Relaxed structures: Pm-3m CsCl(100) on Pmmn CrSBr(001)

6 cells of CsCl(100) on 6 of CrSBr(001), with [011] along [110]; the film is strained by +3.1% and −3.1% in the plane and +0.1% along its normal. The learned potential PET-MAD placed the film on the substrate, for up to three pairs of terminations. DFT then relaxed up to 6 Å on each side of the interface, with the rest of the substrate held and the rest of the film rigid, and the same atoms of each slab alone.

The interface (36 Br, 30 Cl, 36 Cr, 30 Cs and 36 S atoms), relaxed in r2SCAN+rVV10:
168
Lattice="3.5253 4.7459 0 -14.1011 9.4919 0 0 0 60.48" pbc="T T F"
Br -3.525 2.373 7.872
Br 0 2.373 7.872
Br -10.576 7.119 7.872
Br -7.051 7.119 7.872
Br -3.525 7.119 7.872
Br -10.576 11.865 7.872
Cr -1.763 2.373 9.649
Cr 1.763 2.373 9.649
Cr -8.813 7.119 9.649
Cr -5.288 7.119 9.649
Cr -1.763 7.119 9.649
Cr -8.813 11.865 9.649
S -5.288 4.746 10.053
S -1.763 4.746 10.053
S 1.763 4.746 10.053
S -12.338 9.492 10.053
S -8.813 9.492 10.053
S -5.288 9.492 10.053
S -3.525 2.373 11.261
S 0 2.373 11.261
S -10.576 7.119 11.261
S -7.051 7.119 11.261
S -3.525 7.119 11.261
S -10.576 11.865 11.261
Cr 0 0 11.666
Cr -7.051 4.746 11.666
Cr -3.525 4.746 11.666
Cr 0 4.746 11.666
Cr -10.576 9.492 11.666
Cr -7.05 9.492 11.666
Br -5.288 4.746 13.443
Br -1.763 4.746 13.443
Br 1.763 4.746 13.443
Br -12.338 9.492 13.443
Br -8.813 9.492 13.443
Br -5.288 9.492 13.443
Br -3.525 2.373 15.845
Br 0 2.373 15.845
Br -10.576 7.119 15.845
Br -7.051 7.119 15.845
Br -3.525 7.119 15.845
Br -10.576 11.865 15.845
Cr -1.763 2.373 17.623
Cr 1.763 2.373 17.623
Cr -8.813 7.119 17.623
Cr -5.288 7.119 17.623
Cr -1.763 7.119 17.623
Cr -8.813 11.865 17.623
S -5.288 4.746 18.027
S -1.763 4.746 18.027
S 1.763 4.746 18.027
S -12.338 9.492 18.027
S -8.813 9.492 18.027
S -5.288 9.492 18.027
S -3.525 2.373 19.235
S 0 2.373 19.235
S -10.576 7.119 19.235
S -7.051 7.119 19.235
S -3.525 7.119 19.235
S -10.576 11.865 19.235
Cr 0 0 19.64
Cr -7.051 4.746 19.64
Cr -3.525 4.746 19.64
Cr 0 4.746 19.64
Cr -10.576 9.492 19.64
Cr -7.05 9.492 19.64
Br -5.288 4.746 21.417
Br -1.763 4.746 21.417
Br 1.763 4.746 21.417
Br -12.338 9.492 21.417
Br -8.813 9.492 21.417
Br -5.288 9.492 21.417
Br -3.525 2.373 23.819
Br 0 2.373 23.819
Br -10.576 7.119 23.819
Br -7.051 7.119 23.819
Br -3.525 7.119 23.819
Br -10.576 11.865 23.819
Cr -1.763 2.373 25.596
Cr 1.762 2.372 25.596
Cr -8.813 7.118 25.599
Cr -5.289 7.119 25.598
Cr -1.763 7.12 25.598
Cr -8.812 11.865 25.597
S -5.288 4.746 26.006
S -1.761 4.746 26.004
S 1.759 4.745 26.002
S -12.338 9.492 26.003
S -8.81 9.491 26.007
S -5.292 9.492 26.009
S -3.523 2.373 27.211
S -0.003 2.373 27.209
S -10.576 7.12 27.214
S -7.051 7.118 27.214
S -3.526 7.117 27.211
S -10.575 11.866 27.209
Cr -3.519 4.745 27.612
Cr -0.001 4.745 27.615
Cr 3.519 4.747 27.606
Cr -10.572 9.495 27.613
Cr -7.053 9.492 27.621
Cr -3.528 9.49 27.615
Br -5.28 4.73 29.405
Br 1.762 4.732 29.413
Br -1.76 4.752 29.418
Br -12.347 9.522 29.396
Br -8.818 9.495 29.424
Br -5.289 9.488 29.42
Cs -2.007 2.26 32.669
Cs -6.728 5.429 32.77
Cs -11.36 8.499 32.772
Cl -0.241 4.622 34.333
Cl 0.347 0.655 34.445
Cl -4.947 7.785 34.394
Cl -9.632 10.914 34.394
Cl -4.351 3.823 34.476
Cl -9.037 6.986 34.548
Cs 2.105 3.033 36.246
Cs -2.585 6.192 36.266
Cs -7.282 9.362 36.321
Cs -2.002 2.24 36.57
Cs -6.694 5.4 36.611
Cs -11.41 8.576 36.605
Cl 0.349 0.66 38.532
Cl -4.351 3.824 38.532
Cl -0.238 4.615 38.532
Cl -9.052 6.988 38.532
Cl -4.939 7.779 38.532
Cl -9.639 10.943 38.532
Cs -2.001 2.242 40.58
Cs 2.112 3.033 40.58
Cs -6.701 5.406 40.58
Cs -2.588 6.197 40.58
Cs -11.402 8.57 40.58
Cs -7.289 9.361 40.58
Cl 0.349 0.66 42.628
Cl -4.351 3.824 42.628
Cl -0.238 4.615 42.628
Cl -9.052 6.988 42.628
Cl -4.939 7.779 42.628
Cl -9.639 10.943 42.628
Cs -2.001 2.242 44.676
Cs 2.112 3.033 44.676
Cs -6.701 5.406 44.676
Cs -2.588 6.197 44.676
Cs -11.402 8.57 44.676
Cs -7.289 9.361 44.676
Cl 0.349 0.66 46.724
Cl -4.351 3.824 46.724
Cl -0.238 4.615 46.724
Cl -9.052 6.988 46.724
Cl -4.939 7.779 46.724
Cl -9.639 10.943 46.724
Cs 2.114 3.03 48.641
Cs -2.586 6.194 48.641
Cs -7.287 9.358 48.641
Cs -1.997 2.239 48.948
Cs -6.698 5.403 48.948
Cs -11.398 8.567 48.948
Cl -0.232 4.61 50.791
Cl -4.932 7.774 50.791
Cl -9.633 10.938 50.791
Cl 0.346 0.647 50.922
Cl -4.355 3.811 50.922
Cl -9.055 6.975 50.922
Cs 2.111 3.016 52.525
Cs -2.589 6.18 52.525
Cs -7.29 9.344 52.525

The strained slab of Pm-3m CsCl(100) alone (30 Cl and 30 Cs atoms), relaxed in r2SCAN+rVV10:
60
Lattice="3.5253 4.7459 0 -14.1011 9.4919 0 0 0 33.6" pbc="T T F"
Cs -2.003 2.241 6.969
Cs -6.707 5.4 6.969
Cs -11.404 8.569 6.971
Cl -0.242 4.616 8.502
Cl -4.946 7.776 8.503
Cl -9.644 10.944 8.504
Cl 0.347 0.662 8.639
Cl -4.353 3.825 8.637
Cl -9.053 6.989 8.638
Cs 2.108 3.037 10.479
Cs -2.592 6.201 10.477
Cs -7.293 9.365 10.478
Cs -2.006 2.247 10.807
Cs -6.704 5.41 10.806
Cs -11.407 8.574 10.807
Cl 0.345 0.666 12.709
Cl -4.356 3.83 12.709
Cl -0.243 4.621 12.709
Cl -9.056 6.994 12.709
Cl -4.943 7.785 12.709
Cl -9.644 10.949 12.709
Cs -2.006 2.248 14.757
Cs 2.107 3.039 14.757
Cs -6.706 5.412 14.757
Cs -2.593 6.203 14.757
Cs -11.406 8.576 14.757
Cs -7.293 9.367 14.757
Cl 0.345 0.666 16.805
Cl -4.356 3.83 16.805
Cl -0.243 4.621 16.805
Cl -9.056 6.994 16.805
Cl -4.943 7.785 16.805
Cl -9.644 10.949 16.805
Cs -2.006 2.248 18.853
Cs 2.107 3.039 18.853
Cs -6.706 5.412 18.853
Cs -2.593 6.203 18.853
Cs -11.406 8.576 18.853
Cs -7.293 9.367 18.853
Cl 0.345 0.666 20.901
Cl -4.356 3.83 20.901
Cl -0.243 4.621 20.901
Cl -9.056 6.994 20.901
Cl -4.943 7.785 20.901
Cl -9.644 10.949 20.901
Cs 2.11 3.037 22.818
Cs -2.591 6.201 22.818
Cs -7.291 9.365 22.818
Cs -2.002 2.245 23.125
Cs -6.702 5.409 23.125
Cs -11.403 8.573 23.125
Cl -0.236 4.616 24.968
Cl -4.937 7.78 24.968
Cl -9.637 10.944 24.968
Cl 0.341 0.654 25.099
Cl -4.359 3.818 25.099
Cl -9.06 6.982 25.099
Cs 2.106 3.023 26.702
Cs -2.594 6.187 26.702
Cs -7.295 9.351 26.702

The interface (36 Br, 30 Cl, 36 Cr, 30 Cs and 36 S atoms), relaxed in r2SCAN+rVV10:
168
Lattice="3.5253 4.7459 0 -14.1011 9.4919 0 0 0 57.6" pbc="T T F"
Br -3.525 2.373 6.668
Br 0 2.373 6.668
Br -10.576 7.119 6.668
Br -7.051 7.119 6.668
Br -3.525 7.119 6.668
Br -10.576 11.865 6.668
Cr -1.763 2.373 8.446
Cr 1.763 2.373 8.446
Cr -8.813 7.119 8.446
Cr -5.288 7.119 8.446
Cr -1.763 7.119 8.446
Cr -8.813 11.865 8.446
S -5.288 4.746 8.85
S -1.763 4.746 8.85
S 1.763 4.746 8.85
S -12.338 9.492 8.85
S -8.813 9.492 8.85
S -5.288 9.492 8.85
S -3.525 2.373 10.058
S 0 2.373 10.058
S -10.576 7.119 10.058
S -7.051 7.119 10.058
S -3.525 7.119 10.058
S -10.576 11.865 10.058
Cr 0 0 10.462
Cr -7.051 4.746 10.462
Cr -3.525 4.746 10.462
Cr 0 4.746 10.462
Cr -10.576 9.492 10.462
Cr -7.05 9.492 10.462
Br -5.288 4.746 12.24
Br -1.763 4.746 12.24
Br 1.763 4.746 12.24
Br -12.338 9.492 12.24
Br -8.813 9.492 12.24
Br -5.288 9.492 12.24
Br -3.525 2.373 14.642
Br 0 2.373 14.642
Br -10.576 7.119 14.642
Br -7.051 7.119 14.642
Br -3.525 7.119 14.642
Br -10.576 11.865 14.642
Cr -1.763 2.373 16.419
Cr 1.763 2.373 16.419
Cr -8.813 7.119 16.419
Cr -5.288 7.119 16.419
Cr -1.763 7.119 16.419
Cr -8.813 11.865 16.419
S -5.288 4.746 16.824
S -1.763 4.746 16.824
S 1.763 4.746 16.824
S -12.338 9.492 16.824
S -8.813 9.492 16.824
S -5.288 9.492 16.824
S -3.525 2.373 18.032
S 0 2.373 18.032
S -10.576 7.119 18.032
S -7.051 7.119 18.032
S -3.525 7.119 18.032
S -10.576 11.865 18.032
Cr 0 0 18.436
Cr -7.051 4.746 18.436
Cr -3.525 4.746 18.436
Cr 0 4.746 18.436
Cr -10.576 9.492 18.436
Cr -7.05 9.492 18.436
Br -5.288 4.746 20.214
Br -1.763 4.746 20.214
Br 1.763 4.746 20.214
Br -12.338 9.492 20.214
Br -8.813 9.492 20.214
Br -5.288 9.492 20.214
Br -3.525 2.373 22.616
Br 0 2.373 22.616
Br -10.576 7.119 22.616
Br -7.051 7.119 22.616
Br -3.525 7.119 22.616
Br -10.576 11.865 22.616
Cr -1.763 2.372 24.394
Cr 1.763 2.373 24.396
Cr -8.813 7.119 24.393
Cr -5.288 7.118 24.394
Cr -1.764 7.119 24.394
Cr -8.813 11.867 24.394
S -5.289 4.745 24.803
S -1.762 4.745 24.798
S 1.763 4.746 24.804
S -12.339 9.493 24.806
S -8.815 9.493 24.795
S -5.285 9.492 24.797
S 0 2.373 26.007
S -10.576 7.12 26.003
S -7.049 7.119 26.003
S -3.527 7.119 26.005
S -0.001 7.117 26.005
S -10.575 11.865 26.007
Cr -3.522 4.747 26.411
Cr -0.003 4.746 26.414
Cr 3.523 4.745 26.42
Cr -10.57 9.491 26.413
Cr -7.051 9.491 26.406
Cr -3.528 9.493 26.414
Br -5.291 4.745 28.204
Br -1.778 4.747 28.187
Br 1.768 4.745 28.203
Br -12.335 9.494 28.211
Br -8.799 9.485 28.18
Br -5.29 9.498 28.192
Cl -0.25 4.396 31.249
Cl -5.056 7.417 31.166
Cl -9.711 10.785 31.228
Cs -2.028 2.017 32.747
Cs -6.823 5.08 32.682
Cs -11.44 8.364 32.723
Cs 2.048 2.787 32.928
Cs -2.673 5.929 32.885
Cs -7.357 9.098 32.862
Cl -4.431 3.559 34.735
Cl -9.114 6.723 34.727
Cl 0.288 0.401 34.766
Cl -0.312 4.359 35.017
Cl -5.013 7.518 34.992
Cl -9.7 10.677 35.008
Cs -2.07 1.98 36.93
Cs 2.043 2.771 36.93
Cs -6.77 5.144 36.93
Cs -2.657 5.934 36.93
Cs -11.471 8.307 36.93
Cs -7.358 9.098 36.93
Cl 0.28 0.398 38.978
Cl -4.42 3.562 38.978
Cl -0.307 4.353 38.978
Cl -9.12 6.725 38.978
Cl -5.008 7.516 38.978
Cl -9.708 10.68 38.978
Cs -2.07 1.98 41.026
Cs 2.043 2.771 41.026
Cs -6.77 5.144 41.026
Cs -2.657 5.934 41.026
Cs -11.471 8.307 41.026
Cs -7.358 9.098 41.026
Cl 0.28 0.398 43.075
Cl -4.42 3.562 43.075
Cl -0.307 4.353 43.075
Cl -9.12 6.725 43.075
Cl -5.008 7.516 43.075
Cl -9.708 10.68 43.075
Cs -2.07 1.98 45.123
Cs 2.043 2.771 45.123
Cs -6.77 5.144 45.123
Cs -2.657 5.934 45.123
Cs -11.471 8.307 45.123
Cs -7.358 9.098 45.123
Cl 0.281 0.398 47.057
Cl -4.419 3.562 47.057
Cl -9.12 6.726 47.057
Cl -0.304 4.354 47.282
Cl -5.004 7.518 47.282
Cl -9.704 10.682 47.282
Cs -2.07 1.98 49.179
Cs -6.77 5.144 49.179
Cs -11.471 8.308 49.179
Cs 2.039 2.769 49.291
Cs -2.662 5.933 49.291
Cs -7.362 9.097 49.291
Cl 0.278 0.395 50.926
Cl -4.422 3.559 50.926
Cl -9.123 6.723 50.926

The strained slab of Pm-3m CsCl(100) alone (30 Cl and 30 Cs atoms), relaxed in r2SCAN+rVV10:
60
Lattice="3.5253 4.7459 0 -14.1011 9.4919 0 0 0 33.6" pbc="T T F"
Cl -0.308 4.357 6.953
Cl -5.008 7.521 6.953
Cl -9.708 10.685 6.953
Cs -2.071 1.984 8.528
Cs -6.771 5.148 8.528
Cs -11.471 8.312 8.528
Cs 2.043 2.775 8.648
Cs -2.658 5.939 8.648
Cs -7.358 9.103 8.648
Cl 0.28 0.401 10.53
Cl -4.42 3.565 10.53
Cl -9.12 6.729 10.53
Cl -0.308 4.356 10.771
Cl -5.008 7.52 10.771
Cl -9.709 10.684 10.771
Cs -2.07 1.983 12.705
Cs 2.043 2.774 12.705
Cs -6.77 5.147 12.705
Cs -2.657 5.938 12.705
Cs -11.47 8.311 12.705
Cs -7.358 9.102 12.705
Cl 0.28 0.401 14.754
Cl -4.42 3.565 14.754
Cl -0.307 4.356 14.754
Cl -9.12 6.729 14.754
Cl -5.007 7.52 14.754
Cl -9.708 10.684 14.754
Cs -2.07 1.983 16.802
Cs 2.043 2.774 16.802
Cs -6.77 5.147 16.802
Cs -2.657 5.938 16.802
Cs -11.47 8.311 16.802
Cs -7.358 9.102 16.802
Cl 0.28 0.401 18.85
Cl -4.42 3.565 18.85
Cl -0.307 4.356 18.85
Cl -9.12 6.729 18.85
Cl -5.007 7.52 18.85
Cl -9.708 10.684 18.85
Cs -2.07 1.983 20.898
Cs 2.043 2.774 20.898
Cs -6.77 5.147 20.898
Cs -2.657 5.938 20.898
Cs -11.47 8.311 20.898
Cs -7.358 9.102 20.898
Cl 0.281 0.402 22.832
Cl -4.419 3.566 22.832
Cl -9.119 6.73 22.832
Cl -0.303 4.357 23.057
Cl -5.004 7.521 23.057
Cl -9.704 10.685 23.057
Cs -2.07 1.983 24.954
Cs -6.77 5.147 24.954
Cs -11.471 8.311 24.954
Cs 2.039 2.773 25.066
Cs -2.661 5.937 25.066
Cs -7.362 9.101 25.066
Cl 0.279 0.398 26.701
Cl -4.422 3.562 26.701
Cl -9.122 6.726 26.701
